Relaxed surfaces of KInTe2 (R-3m)

Miller indices refer to the conventional cell with roughly a = 4.3 Å, c = 24.5 Å. A slab's termination, or an adsorbate's site, needn't be the most stable one. Unless it was free, the lattice is the bulk crystal's, which may come from another functional.

A (10-14) slab (5 In, 5 K and 10 Te atoms), relaxed in r2SCAN+rVV10:
20
Lattice="4.3503 0 0 0 9.5792 0 0 0 28.8061" pbc="T T F"
Te 0 6.401 7.624
K 2.175 3.549 7.749
Te 0 0.76 8.166
In 2.175 8.222 8.332
K 0 5.627 11.086
In 0 0.9 11.151
Te 2.175 8.362 11.168
Te 2.175 2.913 11.332
Te 0 0.782 14.195
In 2.175 2.814 14.403
K 2.175 7.604 14.403
Te 0 4.846 14.611
Te 2.175 2.715 17.474
Te 2.175 6.845 17.638
K 0 0.001 17.72
In 0 4.728 17.656
In 2.175 6.985 20.474
Te 0 4.868 20.64
K 2.175 2.079 21.057
Te 0 8.806 21.183

A (11-26) slab (7 In, 7 K and 14 Te atoms), relaxed in r2SCAN+rVV10 with the first 10 atoms held:
28
Lattice="7.5349 0 0 2.5116 9.2441 0 0 0 28.6225" pbc="T T F"
K 6.279 2.079 12.392
In 7.535 6.701 12.392
Te 2.512 8.151 13.166
Te 1.256 4.227 13.538
K 2.512 1.055 14.311
In 3.767 5.677 14.311
Te 6.279 7.128 15.085
Te 5.023 3.203 15.457
K 6.279 0.032 16.23
In 7.535 4.654 16.23
Te 4.827 8.333 8.02
K 5.95 5.075 8.093
Te 6.394 1.825 8.739
In 7.425 8.822 9.05
K 2.349 2.534 9.585
Te 8.824 6.392 9.651
In 3.873 7.583 10.622
Te 5.018 5.171 11.58
Te 6.255 9.215 11.605
Te 1.28 2.139 17.018
Te 2.517 6.184 17.042
In 3.662 3.771 18
Te 6.245 4.962 18.971
K 5.186 8.82 19.038
In 7.645 2.533 19.573
Te 6.164 0.286 19.884
K 9.12 6.279 20.53
Te 2.708 3.021 20.603

A (10-11) slab (8 In, 8 K and 16 Te atoms), relaxed in r2SCAN+rVV10 with the first 14 atoms held:
32
Lattice="8.5344 0 0 2.2175 8.4132 0 0 0 30.4542" pbc="T T F"
Te 4.174 3.399 12.374
Te 5.283 7.605 12.374
In 5.376 0.832 13.365
In 6.485 5.039 13.365
Te 7.686 2.473 14.356
Te 8.795 6.68 14.356
K 2.217 3.914 15.227
K 3.326 8.121 15.227
Te 4.174 1.149 16.098
Te 5.283 5.356 16.098
In 6.485 2.79 17.089
In 7.593 6.996 17.089
Te 7.686 0.224 18.08
Te 8.795 4.43 18.08
K 2.338 8.165 7.758
Te 3.477 0.991 8.334
Te 4.09 5.214 8.448
In 5.966 6.967 9.679
In 5.243 2.907 9.793
Te 7.62 4.791 10.459
Te 6.805 0.637 10.658
K 1.313 2.093 11.088
K 2.19 6.137 11.374
K 3.354 5.898 19.081
K 2.014 1.53 19.366
Te 5.055 2.985 19.797
Te 6.458 7.245 19.995
In 6.617 0.716 20.661
In 8.112 5.068 20.775
Te 9.988 6.821 22.007
Te 8.383 2.632 22.12
K 3.206 3.87 22.696

A (11-23) slab (14 In, 14 K and 28 Te atoms), relaxed in r2SCAN+rVV10 with the first 26 atoms held:
56
Lattice="8.5344 0 0 2.2175 14.9057 0 0 0 30.2718" pbc="T T F"
K 7.426 0.165 11.983
K 8.534 7.618 11.983
Te 1.957 4.787 12.611
Te 3.066 12.24 12.611
In 3.158 2.069 13.034
In 4.267 9.522 13.034
Te 5.469 6.804 13.458
Te 6.577 14.257 13.458
K 7.426 3.974 14.085
K 8.534 11.427 14.085
Te 0.848 1.143 14.712
Te 1.957 8.596 14.712
In 3.158 5.878 15.136
In 4.267 13.331 15.136
Te 4.36 3.16 15.559
Te 5.469 10.613 15.559
K 6.317 0.33 16.187
K 7.426 7.783 16.187
Te 0.848 4.952 16.814
Te 1.957 12.405 16.814
In 2.05 2.234 17.238
In 3.158 9.687 17.238
Te 4.36 6.969 17.661
Te 5.469 14.422 17.661
K 6.317 4.139 18.288
K 7.426 11.592 18.288
K 1.089 0.114 7.229
Te 3.273 4.286 8.305
Te 4.676 11.921 8.315
Te 6.387 0.122 8.466
Te 6.495 6.89 9.121
In 4.537 1.989 9.223
In 5.308 9.376 9.365
K 9.704 11.55 9.409
K 8.523 3.832 9.544
Te 2.159 0.815 10.423
Te 2.933 8.489 10.568
In 4.257 5.727 10.734
In 5.24 13.029 10.972
Te 6.801 10.603 11.445
Te 5.612 3.146 11.549
Te 9.239 8.61 18.723
Te 8.05 1.154 18.827
In 3.294 13.634 19.3
In 2.06 6.029 19.538
Te 3.384 3.267 19.704
Te 4.158 10.941 19.849
K 6.328 7.925 20.728
K 5.147 0.206 20.863
In 1.009 2.381 20.906
In 1.78 9.768 21.049
Te 8.357 4.867 21.151
Te 8.464 11.635 21.806
Te 3.044 7.471 21.967
Te 3.858 14.741 21.956
K 5.228 11.642 23.043
